Relaxed crystal structures

Na2Ba2O (Ibam), relaxed in r2SCAN:
{"group": "Ibam", "cell": {"a": 7.073, "b": 19.273, "c": 6.521}, "sites": [["Na", "8j", 0.1527, 0.2865, 0], ["Ba", "8j", 0.1889, 0.0692, 0], ["O", "4a", 0, 0, 0.25]]}

Na2Ba2O (Fd-3m), relaxed in r2SCAN:
{"group": "Fd-3m", "origin": 2, "cell": {"a": 11.874}, "sites": [["Na", "16d", 0.5, 0.5, 0.5], ["Ba", "16c", 0, 0, 0], ["O", "8a", 0.125, 0.125, 0.125]]}

Na2Ba4O3 (C222), relaxed in r2SCAN:
{"group": "C222", "cell": {"a": 6.343, "b": 17.446, "c": 6.345}, "sites": [["Na", "4k", 0.25, 0.25, 0.7393], ["Ba", "8l", 0.2672, 0.0711, 0.2326], ["O", "2a", 0, 0, 0], ["O", "2b", 0.5, 0, 0], ["O", "2c", 0.5, 0, 0.5]]}

Na2BaUOS4 (P4/mmm), relaxed in r2SCAN:
{"group": "P4/mmm", "cell": {"a": 7.234, "c": 4.057}, "sites": [["Na", "2e", 0, 0.5, 0.5], ["Ba", "1d", 0.5, 0.5, 0.5], ["U", "1a", 0, 0, 0], ["O", "1b", 0, 0, 0.5], ["S", "4j", 0.2515, 0.2515, 0]]}

Na2BaUOS4 (P4/m), relaxed in r2SCAN:
{"group": "P4/m", "cell": {"a": 7.189, "c": 4.068}, "sites": [["Na", "2f", 0, 0.5, 0.5], ["Ba", "1d", 0.5, 0.5, 0.5], ["U", "1a", 0, 0, 0], ["O", "1b", 0, 0, 0.5], ["S", "4j", 0.2932, 0.2074, 0]]}

Na2BaUOS4 (Pm), relaxed in r2SCAN:
{"group": "Pm", "cell": {"a": 7.166, "b": 4.074, "c": 7.213, "beta": 89.3}, "sites": [["Na", "1b", 0.537, 0.5, 0.032], ["Na", "1b", 0.0302, 0.5, 0.4417], ["Ba", "1b", 0.5126, 0.5, 0.5222], ["U", "1a", 0.0058, 0, -0.0066], ["O", "1b", 0.0041, 0.5, 0.0054], ["S", "1a", 0.2928, 0, 0.2065], ["S", "1a", 0.7903, 0, 0.2866], ["S", "1a", 0.7059, 0, 0.7997], ["S", "1a", 0.2041, 0, 0.6948]]}

Na4UOS4 (I4/m), relaxed in r2SCAN:
{"group": "I4/m", "cell": {"a": 10.94, "c": 4.204}, "sites": [["Na", "8h", 0.1037, 0.2403, 0.5], ["U", "2a", 0, 0, 0], ["O", "2b", 0, 0, 0.5], ["S", "8h", 0.219, 0.0784, 0]]}

Na2BaUOS4 (Immm), relaxed in r2SCAN:
{"group": "Immm", "cell": {"a": 14.175, "b": 4.191, "c": 7.247}, "sites": [["Na", "4f", 0.2132, 0.5, 0], ["Ba", "2b", 0, 0.5, 0.5], ["U", "2a", 0, 0, 0], ["O", "2d", 0.5, 0, 0.5], ["S", "8m", 0.1267, 0, 0.2484]]}

Na2BaUOS4 (Imm2), relaxed in r2SCAN:
{"group": "Imm2", "cell": {"a": 4.187, "b": 7.334, "c": 14.866}, "sites": [["Ba", "2b", 0.5, 0, 0.21], ["Na", "2b", 0.5, 0, 0.7798], ["Na", "2a", 0.5, 0.5, 1.0152], ["U", "2a", 0, 0, -0.0091], ["O", "2b", 0.5, 0, 0.002], ["S", "4d", 0, 0.2516, 0.1142], ["S", "4d", 0, 0.2385, 0.8701]]}
